Relaxed structures from a DFT study of CpH adsorbed on Ni/Si-terminated NiSi(111)

They can include metastable forms and reference structures, such as a clean host or a free molecule. Learned potentials proposed many of the starting structures, and made any amorphous part.

A slab (C5H6Ni42Si48), relaxed in rev-vdW-DF2 with the first 51 atoms held:
101
Lattice="12.2077 0 0 -3.6401 9.4845 0 0 0 25" pbc="T T F"
Si 10.925 0.632 6
Si 5.643 3.794 6
Si 0.36 6.955 6
Ni 10.224 2.833 6.214
Ni 4.942 5.995 6.214
Ni -0.341 9.156 6.214
Si 5.426 0.475 6.349
Si 0.144 3.637 6.349
Si 7.069 6.798 6.349
Si 1.746 1.488 6.425
Si 8.671 4.65 6.425
Si 3.389 7.811 6.425
Ni 3.874 2.291 6.56
Ni -1.409 5.453 6.56
Ni 5.516 8.614 6.56
Si 8.455 1.331 6.774
Si 3.172 4.492 6.774
Si -2.11 7.654 6.774
Ni 6.365 2.25 7.511
Ni 1.083 5.412 7.511
Ni 8.008 8.573 7.511
Ni -0.119 1.743 7.78
Ni 6.806 4.905 7.78
Ni 1.523 8.066 7.78
Si 9.998 2.662 8.517
Si 4.716 5.824 8.517
Si -0.567 8.985 8.517
Ni 2.372 1.702 8.731
Ni 9.297 4.863 8.731
Ni 4.015 8.025 8.731
Si 6.102 0.357 8.942
Si 4.499 2.505 8.866
Si 0.82 3.518 8.942
Si -0.783 5.667 8.866
Si 7.745 6.68 8.942
Si 6.142 8.828 8.866
Ni 8.229 1.16 9.077
Ni 2.947 4.321 9.077
Ni -2.336 7.483 9.077
Si 0.603 0.2 9.291
Si 7.528 3.361 9.291
Si 2.246 6.522 9.291
Ni 10.721 1.119 10.028
Ni 5.438 4.28 10.028
Ni 0.156 7.441 10.028
Ni 4.236 0.612 10.296
Ni -1.046 3.773 10.296
Ni 5.879 6.934 10.296
Si 2.147 1.531 11.033
Si 9.072 4.692 11.033
Si 3.789 7.854 11.033
Ni 6.722 0.557 11.243
Ni 1.447 3.729 11.22
Ni 8.36 6.893 11.233
Si 8.859 1.351 11.414
Si 5.167 2.372 11.44
Si 3.569 4.529 11.409
Si -1.704 7.665 11.414
Si -0.099 5.529 11.491
Si 6.817 8.705 11.463
Ni 0.384 0.012 11.573
Ni 7.312 3.17 11.563
Ni 2.038 6.348 11.592
Si -0.298 2.235 11.793
Si 6.629 5.387 11.798
Si 1.301 8.557 11.779
Ni 9.789 3.137 12.531
Ni -0.826 9.464 12.544
Ni 4.443 6.281 12.639
Ni 3.3 2.61 12.834
Ni -1.995 5.777 12.847
Ni 4.916 8.943 12.834
Si 6.524 0.22 13.632
Ni 5.771 2.473 13.637
Si 1.298 3.479 13.629
Si 8.176 6.627 13.619
Ni 0.497 5.726 13.704
Ni 7.366 8.869 13.675
Si 0.924 0.08 13.939
Si 7.896 3.181 13.91
Si 9.51 1.232 14.014
Ni -0.502 1.886 13.98
Si 4.315 4.305 13.999
Ni 6.485 4.998 14.023
Si -1.113 7.557 14.036
Ni 1.034 8.264 13.955
Si 2.607 6.655 14.079
Si 4.179 0.967 14.22
Si -1.039 4.101 14.207
Si 5.81 7.296 14.239
C 4.02 4.926 15.778
C 5.485 5.371 15.876
C 3.164 6.202 15.888
C 5.465 6.888 16.066
H 2.221 6.035 16.431
H 3.772 8.283 16.356
H 3.743 4.119 16.475
H 6.122 4.779 16.544
C 4.066 7.242 16.576
H 6.294 7.263 16.685
H 4.019 7.111 17.673

A slab (C5H6Ni42Si48), relaxed in rev-vdW-DF2 with the first 51 atoms held:
101
Lattice="12.2077 0 0 -3.6401 9.4845 0 0 0 25" pbc="T T F"
Si 10.925 0.632 6
Si 5.643 3.794 6
Si 0.36 6.955 6
Ni 10.224 2.833 6.214
Ni 4.942 5.995 6.214
Ni -0.341 9.156 6.214
Si 5.426 0.475 6.349
Si 0.144 3.637 6.349
Si 7.069 6.798 6.349
Si 1.746 1.488 6.425
Si 8.671 4.65 6.425
Si 3.389 7.811 6.425
Ni 3.874 2.291 6.56
Ni -1.409 5.453 6.56
Ni 5.516 8.614 6.56
Si 8.455 1.331 6.774
Si 3.172 4.492 6.774
Si -2.11 7.654 6.774
Ni 6.365 2.25 7.511
Ni 1.083 5.412 7.511
Ni 8.008 8.573 7.511
Ni -0.119 1.743 7.78
Ni 6.806 4.905 7.78
Ni 1.523 8.066 7.78
Si 9.998 2.662 8.517
Si 4.716 5.824 8.517
Si -0.567 8.985 8.517
Ni 2.372 1.702 8.731
Ni 9.297 4.863 8.731
Ni 4.015 8.025 8.731
Si 6.102 0.357 8.942
Si 4.499 2.505 8.866
Si 0.82 3.518 8.942
Si -0.783 5.667 8.866
Si 7.745 6.68 8.942
Si 6.142 8.828 8.866
Ni 8.229 1.16 9.077
Ni 2.947 4.321 9.077
Ni -2.336 7.483 9.077
Si 0.603 0.2 9.291
Si 7.528 3.361 9.291
Si 2.246 6.522 9.291
Ni 10.721 1.119 10.028
Ni 5.438 4.28 10.028
Ni 0.156 7.441 10.028
Ni 4.236 0.612 10.296
Ni -1.046 3.773 10.296
Ni 5.879 6.934 10.296
Si 2.147 1.531 11.033
Si 9.072 4.692 11.033
Si 3.789 7.854 11.033
Ni 1.448 3.724 11.222
Ni 8.349 6.886 11.239
Ni 6.704 0.556 11.252
Si 8.851 1.339 11.402
Si 5.138 2.377 11.443
Si 3.578 4.536 11.409
Si -1.708 7.671 11.416
Ni 7.304 3.151 11.54
Si -0.125 5.521 11.514
Ni 2.01 6.316 11.521
Si 6.804 8.707 11.467
Ni 0.375 0.013 11.585
Si -0.295 2.234 11.791
Si 6.608 5.372 11.839
Si 1.294 8.539 11.807
Ni 9.802 3.128 12.491
Ni -0.822 9.48 12.558
Ni 4.447 6.274 12.713
Ni 4.899 8.96 12.838
Ni 3.286 2.674 12.882
Ni -2.02 5.786 12.872
Si 6.519 0.267 13.645
Ni 5.762 2.516 13.617
Si 1.272 3.507 13.639
Si 8.152 6.672 13.603
Ni 7.338 8.869 13.702
Ni 0.419 5.73 13.753
Si 2.477 6.64 13.776
Si 7.922 3.152 13.863
Si 0.908 0.063 13.957
Si 9.516 1.248 14.022
Ni -0.495 1.883 13.982
Si -1.137 7.583 14.044
Ni 1.021 8.306 14.024
Si 4.227 4.383 14.093
Ni 6.532 5.001 14.1
Si 4.167 1.016 14.234
Si -1.102 4.075 14.249
Si 5.741 7.348 14.289
C 4.289 4.716 16.004
C 5.787 4.495 16.123
H 3.266 6.702 16.052
C 5.491 6.871 16.133
C 6.467 5.705 16.177
H 6.225 3.526 16.36
H 7.512 5.815 16.467
C 4.145 6.181 16.47
H 3.676 4.005 16.577
H 5.742 7.691 16.82
H 4.018 6.188 17.569

A slab (C5H6Ni42Si48), relaxed in rev-vdW-DF2 with the first 51 atoms held:
101
Lattice="12.2077 0 0 -3.6401 9.4845 0 0 0 25" pbc="T T F"
Si 10.925 0.632 6
Si 5.643 3.794 6
Si 0.36 6.955 6
Ni 10.224 2.833 6.214
Ni 4.942 5.995 6.214
Ni -0.341 9.156 6.214
Si 5.426 0.475 6.349
Si 0.144 3.637 6.349
Si 7.069 6.798 6.349
Si 1.746 1.488 6.425
Si 8.671 4.65 6.425
Si 3.389 7.811 6.425
Ni 3.874 2.291 6.56
Ni -1.409 5.453 6.56
Ni 5.516 8.614 6.56
Si 8.455 1.331 6.774
Si 3.172 4.492 6.774
Si -2.11 7.654 6.774
Ni 6.365 2.25 7.511
Ni 1.083 5.412 7.511
Ni 8.008 8.573 7.511
Ni -0.119 1.743 7.78
Ni 6.806 4.905 7.78
Ni 1.523 8.066 7.78
Si 9.998 2.662 8.517
Si 4.716 5.824 8.517
Si -0.567 8.985 8.517
Ni 2.372 1.702 8.731
Ni 9.297 4.863 8.731
Ni 4.015 8.025 8.731
Si 6.102 0.357 8.942
Si 4.499 2.505 8.866
Si 0.82 3.518 8.942
Si -0.783 5.667 8.866
Si 7.745 6.68 8.942
Si 6.142 8.828 8.866
Ni 8.229 1.16 9.077
Ni 2.947 4.321 9.077
Ni -2.336 7.483 9.077
Si 0.603 0.2 9.291
Si 7.528 3.361 9.291
Si 2.246 6.522 9.291
Ni 10.721 1.119 10.028
Ni 5.438 4.28 10.028
Ni 0.156 7.441 10.028
Ni 4.236 0.612 10.296
Ni -1.046 3.773 10.296
Ni 5.879 6.934 10.296
Si 2.147 1.531 11.033
Si 9.072 4.692 11.033
Si 3.789 7.854 11.033
Ni 6.722 0.561 11.246
Ni 1.442 3.729 11.222
Ni 8.358 6.892 11.248
Si 8.865 1.355 11.412
Si 5.17 2.375 11.425
Si 3.562 4.521 11.395
Si -1.705 7.66 11.417
Si -0.097 5.526 11.516
Si 6.818 8.704 11.461
Ni 0.382 0.01 11.578
Ni 7.318 3.162 11.551
Ni 2.036 6.348 11.587
Si -0.299 2.234 11.793
Si 6.634 5.382 11.823
Si 1.298 8.553 11.783
Ni 9.791 3.144 12.54
Ni -0.825 9.46 12.549
Ni 4.46 6.27 12.584
Ni 3.303 2.6 12.824
Ni 4.913 8.94 12.81
Ni -1.992 5.78 12.868
Si 6.535 0.218 13.631
Ni 5.779 2.469 13.611
Si 1.312 3.468 13.64
Si 8.149 6.617 13.647
Ni 0.548 5.732 13.739
Ni 7.345 8.847 13.686
Si 0.907 0.06 13.944
Si 7.893 3.213 13.894
Si 9.504 1.229 14.006
Ni -0.503 1.881 13.979
Si 4.3 4.307 13.96
Si -1.104 7.559 14.042
Ni 1.043 8.265 13.967
Ni 6.462 5.012 14.08
Si 2.677 6.724 14.084
Si 4.186 0.968 14.217
Si -1.014 4.107 14.204
Si 5.736 7.299 14.248
C 4.033 4.9 15.743
C 3.608 6.395 15.772
C 5.556 4.899 15.993
C 4.932 7.177 15.98
H 3.423 4.257 16.396
H 4.786 8.161 16.45
H 5.93 3.978 16.455
H 2.896 6.6 16.59
C 5.822 6.194 16.754
H 6.881 6.493 16.786
H 5.468 6.086 17.801

A slab (C5H6Ni42Si48), relaxed in rev-vdW-DF2 with the first 51 atoms held:
101
Lattice="12.2077 0 0 -3.6401 9.4845 0 0 0 25" pbc="T T F"
Si 10.925 0.632 6
Si 5.643 3.794 6
Si 0.36 6.955 6
Ni 10.224 2.833 6.214
Ni 4.942 5.995 6.214
Ni -0.341 9.156 6.214
Si 5.426 0.475 6.349
Si 0.144 3.637 6.349
Si 7.069 6.798 6.349
Si 1.746 1.488 6.425
Si 8.671 4.65 6.425
Si 3.389 7.811 6.425
Ni 3.874 2.291 6.56
Ni -1.409 5.453 6.56
Ni 5.516 8.614 6.56
Si 8.455 1.331 6.774
Si 3.172 4.492 6.774
Si -2.11 7.654 6.774
Ni 6.365 2.25 7.511
Ni 1.083 5.412 7.511
Ni 8.008 8.573 7.511
Ni -0.119 1.743 7.78
Ni 6.806 4.905 7.78
Ni 1.523 8.066 7.78
Si 9.998 2.662 8.517
Si 4.716 5.824 8.517
Si -0.567 8.985 8.517
Ni 2.372 1.702 8.731
Ni 9.297 4.863 8.731
Ni 4.015 8.025 8.731
Si 6.102 0.357 8.942
Si 4.499 2.505 8.866
Si 0.82 3.518 8.942
Si -0.783 5.667 8.866
Si 7.745 6.68 8.942
Si 6.142 8.828 8.866
Ni 8.229 1.16 9.077
Ni 2.947 4.321 9.077
Ni -2.336 7.483 9.077
Si 0.603 0.2 9.291
Si 7.528 3.361 9.291
Si 2.246 6.522 9.291
Ni 10.721 1.119 10.028
Ni 5.438 4.28 10.028
Ni 0.156 7.441 10.028
Ni 4.236 0.612 10.296
Ni -1.046 3.773 10.296
Ni 5.879 6.934 10.296
Si 2.147 1.531 11.033
Si 9.072 4.692 11.033
Si 3.789 7.854 11.033
Ni 6.717 0.549 11.245
Ni 1.447 3.727 11.223
Ni 8.361 6.896 11.238
Si 8.86 1.335 11.418
Si 3.578 4.516 11.422
Si -1.701 7.671 11.417
Si 5.157 2.372 11.461
Si -0.111 5.525 11.501
Ni 2.027 6.316 11.535
Si 6.811 8.703 11.481
Ni 0.378 0.012 11.587
Ni 7.32 3.157 11.564
Si 6.629 5.383 11.727
Si -0.297 2.235 11.793
Si 1.294 8.543 11.791
Ni 9.797 3.132 12.525
Ni -0.822 9.475 12.557
Ni 4.443 6.257 12.7
Ni 3.299 2.656 12.888
Ni -1.994 5.778 12.863
Ni 4.918 8.921 12.864
Si 6.525 0.246 13.629
Si 1.3 3.509 13.639
Si 8.192 6.647 13.641
Ni 5.772 2.493 13.656
Ni 0.47 5.739 13.731
Ni 7.348 8.844 13.719
Si 2.542 6.682 13.839
Si 7.908 3.104 13.937
Ni 6.552 4.957 13.863
Si 0.914 0.058 13.957
Si 9.532 1.221 14.016
Ni -0.482 1.882 13.984
Ni 1.021 8.295 13.992
Si 4.321 4.317 14.117
Si -1.127 7.572 14.05
Si 4.172 0.995 14.247
Si -1.058 4.085 14.239
Si 5.813 7.225 14.281
C 4.115 4.776 16.04
H 6.351 4.933 16.125
C 5.284 6.908 16.16
C 3.16 5.903 16.253
C 3.82 7.101 16.318
H 2.087 5.773 16.392
H 3.34 8.073 16.438
C 5.442 5.41 16.536
H 3.838 3.844 16.555
H 5.892 7.596 16.767
H 5.497 5.32 17.638

A slab (C5H6Ni42Si48), relaxed in rev-vdW-DF2 with the first 51 atoms held:
101
Lattice="12.2077 0 0 -3.6401 9.4845 0 0 0 25" pbc="T T F"
Si 10.925 0.632 6
Si 5.643 3.794 6
Si 0.36 6.955 6
Ni 10.224 2.833 6.214
Ni 4.942 5.995 6.214
Ni -0.341 9.156 6.214
Si 5.426 0.475 6.349
Si 0.144 3.637 6.349
Si 7.069 6.798 6.349
Si 1.746 1.488 6.425
Si 8.671 4.65 6.425
Si 3.389 7.811 6.425
Ni 3.874 2.291 6.56
Ni -1.409 5.453 6.56
Ni 5.516 8.614 6.56
Si 8.455 1.331 6.774
Si 3.172 4.492 6.774
Si -2.11 7.654 6.774
Ni 6.365 2.25 7.511
Ni 1.083 5.412 7.511
Ni 8.008 8.573 7.511
Ni -0.119 1.743 7.78
Ni 6.806 4.905 7.78
Ni 1.523 8.066 7.78
Si 9.998 2.662 8.517
Si 4.716 5.824 8.517
Si -0.567 8.985 8.517
Ni 2.372 1.702 8.731
Ni 9.297 4.863 8.731
Ni 4.015 8.025 8.731
Si 6.102 0.357 8.942
Si 4.499 2.505 8.866
Si 0.82 3.518 8.942
Si -0.783 5.667 8.866
Si 7.745 6.68 8.942
Si 6.142 8.828 8.866
Ni 8.229 1.16 9.077
Ni 2.947 4.321 9.077
Ni -2.336 7.483 9.077
Si 0.603 0.2 9.291
Si 7.528 3.361 9.291
Si 2.246 6.522 9.291
Ni 10.721 1.119 10.028
Ni 5.438 4.28 10.028
Ni 0.156 7.441 10.028
Ni 4.236 0.612 10.296
Ni -1.046 3.773 10.296
Ni 5.879 6.934 10.296
Si 2.147 1.531 11.033
Si 9.072 4.692 11.033
Si 3.789 7.854 11.033
Ni 6.718 0.57 11.236
Ni 1.439 3.721 11.249
Ni 8.367 6.89 11.212
Si 8.862 1.341 11.415
Si 3.582 4.523 11.412
Si -0.112 5.534 11.431
Si -1.716 7.673 11.418
Si 5.175 2.381 11.465
Si 6.831 8.687 11.513
Ni 0.399 0.022 11.588
Ni 7.306 3.173 11.58
Ni 2.034 6.331 11.562
Si -0.345 2.23 11.786
Si 6.623 5.397 11.792
Si 1.347 8.547 11.813
Ni 9.74 3.139 12.551
Ni 4.503 6.309 12.55
Ni -0.825 9.427 12.59
Ni 3.266 2.624 12.815
Ni -1.979 5.76 12.823
Ni 4.936 8.945 12.861
Si 6.519 0.312 13.621
Si 1.248 3.385 13.636
Ni 0.493 5.63 13.625
Si 8.231 6.63 13.613
Ni 5.704 2.536 13.695
Ni 7.473 8.899 13.733
Si 7.836 3.233 13.946
Si 2.601 6.372 13.917
Si 9.463 1.236 14.042
Ni -0.596 1.943 13.973
Si 4.219 4.399 14.013
Ni 6.421 5.05 13.978
Si -0.971 7.443 14.007
Si 1.043 0.412 14.08
Ni 1.195 8.189 14.066
Si 4.108 0.987 14.221
Si -1.105 4.132 14.227
Si 5.912 7.279 14.208
C -1.563 7.919 15.786
C -1.686 9.464 15.765
C 3.425 0.48 15.911
C 0.641 8.685 16.038
H -2.479 7.406 16.107
H 1.33 0.36 16.591
H 0.052 6.613 16.56
C -0.309 7.651 16.628
H 1.598 8.831 16.554
H 3.539 1.208 16.73
H -0.507 7.881 17.696
